Relaxed crystal structures

LiLaVO4 (P4/nmm), relaxed in r2SCAN+U:
{"group": "P4/nmm", "origin": 2, "cell": {"a": 3.873, "c": 10.882}, "sites": [["La", "2c", 0.25, 0.25, 0.8694], ["Li", "2b", 0.75, 0.25, 0.5], ["V", "2c", 0.25, 0.25, 0.298], ["O", "4f", 0.75, 0.25, 0.2713], ["O", "2c", 0.25, 0.25, 0.0908], ["O", "2c", 0.25, 0.25, 0.4544]]}

Na2La2V3O10 (I4/mmm), relaxed in r2SCAN+U:
{"group": "I4/mmm", "cell": {"a": 3.865, "c": 27.17}, "sites": [["La", "4e", 0, 0, 0.4258], ["Na", "4e", 0, 0, 0.2947], ["V", "2a", 0, 0, 0], ["V", "4e", 0, 0, 0.1491], ["O", "4c", 0, 0.5, 0], ["O", "4e", 0, 0, 0.0677], ["O", "8g", 0, 0.5, 0.135], ["O", "4e", 0, 0, 0.2105]]}

NaLaVO4 (Cmcm), relaxed in r2SCAN+U:
{"group": "Cmcm", "cell": {"a": 5.513, "b": 11.854, "c": 5.435}, "sites": [["V", "4c", 0, 0.2413, 0.25], ["La", "4c", 0, 0.6115, 0.25], ["Na", "4c", 0, 0.8952, 0.25], ["O", "8d", 0.25, 0.25, 0], ["O", "4c", 0, 0.4152, 0.25], ["O", "4c", 0, 0.0923, 0.25]]}

BaVO3 (Pm-3m), relaxed in r2SCAN+U:
{"group": "Pm-3m", "cell": {"a": 3.939}, "sites": [["Ba", "1a", 0, 0, 0], ["V", "1b", 0.5, 0.5, 0.5], ["O", "3c", 0, 0.5, 0.5]]}
